Relaxed structures from a DFT study of an O vacancy in amorphous In-Ga-Zn oxide (In:Ga:Zn = 5:1:3)

They can include metastable forms and reference structures, such as a clean host or a free molecule. Learned potentials proposed many of the starting structures, and made any amorphous part.

A periodic cell (Ga8In40O95Zn24), relaxed in r2SCAN:
167
Lattice="13.0195 0 0 0 13.0195 0 0 0 13.0195" pbc="T T T"
O 10.8 10.452 0.096
O 5.486 0.54 0.166
In 1.182 1.119 0.166
In 12.823 6.308 0.182
O 0.515 8.445 0.184
In 2.724 8.874 0.342
O 9.467 2.311 0.5
O 12.146 0.523 0.602
In 11.521 2.74 0.612
O 11.072 7.225 0.63
In 8.948 7.299 0.586
O 6.958 7.953 0.636
In 3.831 12.367 0.703
In 7.836 3.71 0.758
O 3.835 5.182 0.92
Ga 6.261 9.622 0.94
O 2.499 10.843 0.864
In 1.98 4.196 1.004
In 5.146 6.902 1.1
O 5.826 3.165 1.17
O 0.466 2.794 1.287
In 11.821 9.116 1.409
Zn 9.059 0.642 1.486
Zn 9.368 10.789 1.556
O 4.726 8.956 1.74
O 7.383 10.915 1.707
O 2.322 0.485 1.817
Zn 5.687 1.251 2.021
O 0.58 5.703 2.051
O 9.654 8.946 2.082
Zn 12.153 12.774 2.384
O 10.984 3.64 2.46
O 2.137 8.572 2.489
O 10.152 12.395 2.539
Zn 1.65 10.653 2.569
O 12.735 10.902 2.572
O 7.534 0.695 2.696
In 4.629 4.123 2.699
O 8.88 6.238 2.671
O 7.937 3.875 2.809
O 5.61 5.949 2.836
O 4.801 12.555 2.799
O 2.613 3.352 2.882
Ga 1.947 1.632 3.201
Zn 0.891 7.33 3.278
Ga 9.648 4.482 3.41
O 12.115 8.347 3.408
In 12.64 4.356 3.484
In 6.584 11.719 3.51
O 0.171 1.025 3.573
O 5.404 2.356 3.626
In 10.15 7.595 3.645
Zn 7.264 5.787 3.666
In 3.842 9.05 3.659
In 7.516 2.228 4.116
O 10.935 5.632 4.286
O 2.638 10.785 4.252
O 5.543 10.167 4.424
Zn 9.618 12.264 4.377
Zn 3.571 12.443 4.394
In 12.375 10.225 4.561
O 2.873 1.227 4.813
O 9.156 3.364 4.936
O 3.994 4.445 4.943
O 1.251 6.49 4.944
In 1.905 4.543 4.978
O 4.363 7.648 5.116
O 7.802 12.41 5.113
O 10.442 10.698 5.244
Ga 12.798 0.657 5.307
O 10.892 0.624 5.508
In 4.591 2.478 5.535
O 9.222 7.849 5.495
O 6.891 5.58 5.559
O 0.736 9.232 5.654
O 0.115 11.938 5.776
Zn 4.901 5.932 5.854
O 6.658 2.428 6
Zn 10.33 2.373 6.11
Zn 10.807 5.743 6.211
In 5.334 9.086 6.229
Zn 0.633 7.506 6.423
In 1.876 10.676 6.525
O 0.502 1.748 6.617
O 3.316 12.274 6.634
O 11.45 3.928 6.689
In 7.773 4.007 6.744
Zn 7.947 6.915 6.667
Ga 7.355 12.125 6.892
In 10.266 8.817 6.953
In 10.93 12.017 6.953
O 1.493 4.388 7.067
O 11.716 7.206 7.158
In 2.347 0.961 7.262
O 6.321 10.646 7.266
O 3.846 2.347 7.437
Ga 0.022 3.39 7.41
O 9.171 5.457 7.363
O 3.596 9.632 7.355
O 6.452 7.812 7.457
O 11.586 10.14 7.625
O 9.193 2.535 7.693
O 6.319 0.307 7.819
O 4.493 5.461 7.806
O 8.967 11.927 7.814
Zn 4.546 11.378 7.909
O 1.324 7.61 8.261
Zn 7.608 1.668 8.378
O 8.935 8.502 8.547
O 11.998 12.749 8.544
In 2.184 5.618 8.62
O 6.803 3.532 8.709
In 10.323 4.099 8.704
Zn 7.094 9.38 8.68
O 1.465 10.683 8.73
In 4.697 3.584 8.933
O 12.231 3.079 9.052
In 5.415 6.889 9.131
In 12.331 7.186 9.213
In 2.855 8.849 9.245
O 1.725 0.689 9.277
In 12.387 10.831 9.356
O 0.306 5.475 9.638
O 5.123 8.917 9.614
Zn 5.697 0.25 9.7
Ga 8.68 11.828 9.694
In 12.55 1.184 9.832
O 4.381 11.792 9.812
O 2.805 3.986 9.903
O 10.454 6.101 9.878
O 7.333 6.367 9.851
O 3.386 6.817 9.892
Ga 8.952 7.267 9.918
O 7.864 0.491 10.046
O 7.327 10.689 10.1
O 4.739 1.827 10.308
O 12.093 8.906 10.408
O 10.272 11.224 10.433
In 2.258 11.786 10.418
O 9.344 3.614 10.492
In 7.343 4.45 10.629
In 2.622 2.009 10.696
Zn 5.485 10.37 10.804
Zn 0.233 4.137 10.987
O 5.241 4.596 11.054
O 10.931 1.084 11.168
O 2.371 9.699 11.169
O 0.061 11.579 11.241
O 0.578 2.204 11.378
Zn 10.317 9.489 11.359
In 8.955 1.628 11.46
Zn 10.164 5.072 11.625
O 9.136 8.065 11.568
In 3.446 5.587 11.652
Zn 0.453 9.616 11.668
O 7.223 2.766 11.923
O 2.628 0.093 11.987
In 11.148 12.29 12.161
In 5.124 2.588 12.303
O 1.422 5.32 12.275
O 11.799 4.483 12.399
O 3.955 7.471 12.521
O 3.035 2.752 12.679
O 8.498 5.359 12.664
O 5.594 10.818 12.683
O 8.79 12.752 12.756
Zn 6.959 12.246 12.906

A periodic cell (Ga8In40O95Zn24), relaxed in HSE06:
167
Lattice="13.0195 0 0 0 13.0195 0 0 0 13.0195" pbc="T T T"
In 1.161 1.123 0.15
O 10.807 10.456 0.102
O 5.462 0.531 0.168
In 12.83 6.305 0.203
O 0.52 8.447 0.192
In 2.722 8.869 0.349
O 9.479 2.322 0.5
O 12.142 0.527 0.592
In 11.518 2.761 0.641
O 11.084 7.233 0.618
In 8.961 7.29 0.587
In 7.837 3.707 0.739
O 6.973 7.935 0.656
In 3.804 12.4 0.713
O 3.84 5.18 0.899
Ga 6.281 9.609 0.948
O 2.551 10.829 0.879
In 1.988 4.186 0.991
O 5.836 3.159 1.15
In 5.151 6.906 1.105
O 0.467 2.798 1.25
In 11.82 9.114 1.407
Zn 9.055 0.647 1.495
Zn 9.375 10.786 1.575
O 7.387 10.9 1.742
O 2.294 0.485 1.801
O 4.755 8.94 1.757
Zn 5.697 1.248 2.021
O 0.585 5.702 2.055
O 9.671 8.937 2.083
Zn 12.157 12.777 2.377
O 11.009 3.649 2.484
O 2.159 8.567 2.486
O 10.152 12.401 2.545
Zn 1.656 10.64 2.564
O 12.745 10.904 2.578
O 7.538 0.719 2.716
In 4.619 4.117 2.664
O 8.898 6.25 2.698
O 2.629 3.334 2.834
O 7.957 3.893 2.779
O 5.602 5.926 2.817
O 4.806 12.559 2.804
Ga 1.951 1.635 3.193
Zn 0.9 7.336 3.284
Ga 9.661 4.498 3.408
O 12.119 8.363 3.402
In 12.655 4.375 3.497
In 6.572 11.71 3.518
O 0.178 1.032 3.579
O 5.397 2.386 3.606
Zn 7.257 5.786 3.647
In 10.166 7.605 3.653
In 3.854 9.054 3.656
In 7.497 2.279 4.089
O 10.952 5.643 4.289
O 2.637 10.768 4.254
O 5.527 10.175 4.439
Zn 9.619 12.267 4.385
Zn 3.56 12.43 4.389
In 12.379 10.244 4.559
O 2.891 1.223 4.789
O 9.143 3.379 4.917
O 3.957 4.448 4.939
In 1.885 4.578 5.011
O 1.28 6.529 4.962
O 4.378 7.66 5.106
O 7.795 12.363 5.108
O 10.469 10.722 5.244
Ga 12.806 0.664 5.313
O 10.905 0.634 5.527
In 4.572 2.495 5.507
O 6.893 5.582 5.55
O 9.264 7.857 5.508
O 0.693 9.263 5.702
Zn 4.895 5.929 5.838
O 0.122 11.949 5.776
O 6.636 2.46 5.962
Zn 10.313 2.386 6.091
Zn 10.804 5.742 6.217
In 5.315 9.091 6.234
Zn 0.646 7.525 6.447
In 1.862 10.685 6.541
O 0.525 1.756 6.615
Zn 7.947 6.919 6.643
O 11.445 3.927 6.684
In 7.756 4.006 6.738
O 3.285 12.274 6.653
Ga 7.352 12.117 6.889
In 10.284 8.79 6.992
In 10.928 12.022 6.957
O 1.465 4.419 7.089
O 11.722 7.195 7.189
In 2.353 0.967 7.28
O 6.302 10.65 7.26
O 3.845 2.35 7.412
Ga 0.013 3.387 7.404
O 9.158 5.444 7.356
O 6.45 7.82 7.441
O 3.576 9.624 7.358
O 9.176 2.551 7.674
O 11.541 10.157 7.655
O 6.338 0.314 7.813
O 4.51 5.459 7.809
O 8.966 11.943 7.808
Zn 4.524 11.359 7.913
O 1.332 7.596 8.293
Zn 7.622 1.667 8.396
O 8.929 8.469 8.548
O 12 12.747 8.548
O 6.784 3.527 8.699
In 10.305 4.09 8.692
In 2.17 5.61 8.657
Zn 7.101 9.38 8.657
O 1.458 10.685 8.74
In 4.683 3.579 8.916
O 12.206 3.074 9.032
In 5.42 6.888 9.109
In 12.329 7.168 9.231
O 1.73 0.691 9.28
In 2.859 8.834 9.254
In 12.389 10.834 9.357
O 5.109 8.9 9.605
Zn 5.674 0.252 9.671
O 0.305 5.476 9.674
Ga 8.685 11.835 9.687
In 12.536 1.193 9.822
O 4.373 11.784 9.814
O 2.811 3.969 9.888
O 10.444 6.087 9.871
O 7.317 6.353 9.865
O 3.402 6.798 9.898
Ga 8.94 7.248 9.929
O 7.884 0.495 10.05
O 7.33 10.694 10.066
O 4.731 1.828 10.301
O 12.095 8.896 10.393
O 10.263 11.223 10.443
In 2.253 11.779 10.419
O 9.329 3.609 10.478
In 7.326 4.427 10.606
In 2.621 2.005 10.695
Zn 5.503 10.358 10.79
Zn 0.237 4.139 11.022
O 10.922 1.056 11.148
O 5.236 4.576 11.069
O 2.369 9.693 11.159
O 0.052 11.559 11.239
O 0.578 2.199 11.356
Zn 10.32 9.485 11.361
In 8.962 1.62 11.47
Zn 10.161 5.055 11.616
O 9.142 8.054 11.569
In 3.463 5.595 11.665
Zn 0.454 9.594 11.654
O 7.231 2.764 11.915
O 2.599 0.084 11.987
In 11.158 12.282 12.155
In 5.126 2.59 12.292
O 1.434 5.33 12.29
O 11.796 4.49 12.418
O 3.947 7.472 12.546
O 3.042 2.746 12.66
O 8.52 5.356 12.685
O 5.649 10.783 12.671
O 8.774 12.77 12.769
Zn 6.949 12.242 12.912
